Relaxed point defects in CsHfAgTeSe2 (Cmcm)

Each is one defect in a periodic cell, named by the atoms that it adds and removes. Nearby atoms may have rearranged, and its site needn't be the most stable one. Unless it was free, the lattice is the bulk crystal's, which may come from another functional.

One Ag vacancy (Ag9Cs10Hf10Se20Te10, net moment 0.5 μB), relaxed in r2SCAN+rVV10:
59
Lattice="0 0 10.8921 -10.0044 -8.2193 0 0 -16.4385 21.7843" pbc="T T T"
Se -2.002 -1.787 0.41
Cs -3.929 -3.961 2.723
Se -8.002 -10.006 5.036
Se -2.002 -1.787 5.036
Hf -5.977 -8.209 5.445
Se -3.966 -6.417 5.835
Cs -8.004 -12.539 8.169
Te -5.978 -9.381 8.169
Ag -8.004 -7.524 8.169
Ag -3.964 -7.516 8.169
Cs -2 -4.319 8.169
Te 0 -1.176 8.169
Se -3.966 -6.417 10.503
Se 0 -6.413 10.453
Hf -1.955 -8.27 10.892
Hf -5.977 -8.209 10.893
Se -8.002 -10.006 11.303
Se -4.023 -10.03 11.317
Te -8.282 -15.421 13.615
Cs -6.075 -12.181 13.615
Ag -7.971 -8.874 13.615
Ag -3.915 -8.844 13.615
Te -1.722 -7.201 13.615
Te -5.957 -7.015 13.615
Cs 0 -3.87 13.615
Se 0 -9.963 15.806
Se -4.023 -10.03 15.913
Hf -8.05 -16.49 16.339
Hf -1.955 -8.27 16.339
Se -6.038 -14.637 16.727
Se 0 -6.413 16.777
Te -8 -17.658 19.061
Te -4.026 -17.6 19.061
Ag -6.041 -15.735 19.061
Ag -2 -15.743 19.061
Cs -4.022 -12.563 19.061
Cs 0 -12.527 19.061
Te -2.004 -9.439 19.061
Ag 0 -7.576 19.061
Se -6.038 -14.637 21.395
Se -2.009 -14.622 21.379
Hf -8.05 -16.49 21.784
Hf -4.027 -16.428 21.785
Hf 0 -16.421 21.783
Se -5.981 -18.249 22.209
Se 0 -9.963 22.317
Cs -8.023 -20.259 24.507
Ag -6.089 -17.063 24.507
Ag -2.033 -17.093 24.507
Te -4.048 -15.234 24.507
Te 0 -15.24 24.507
Cs -1.982 -12.04 24.507
Se -5.981 -18.249 26.805
Hf -4.027 -16.428 27.229
Hf 0 -16.421 27.232
Se -7.996 -22.841 27.636
Se -2.009 -14.622 27.636
Cs -5.983 -20.782 29.953
Se -7.996 -22.841 32.271
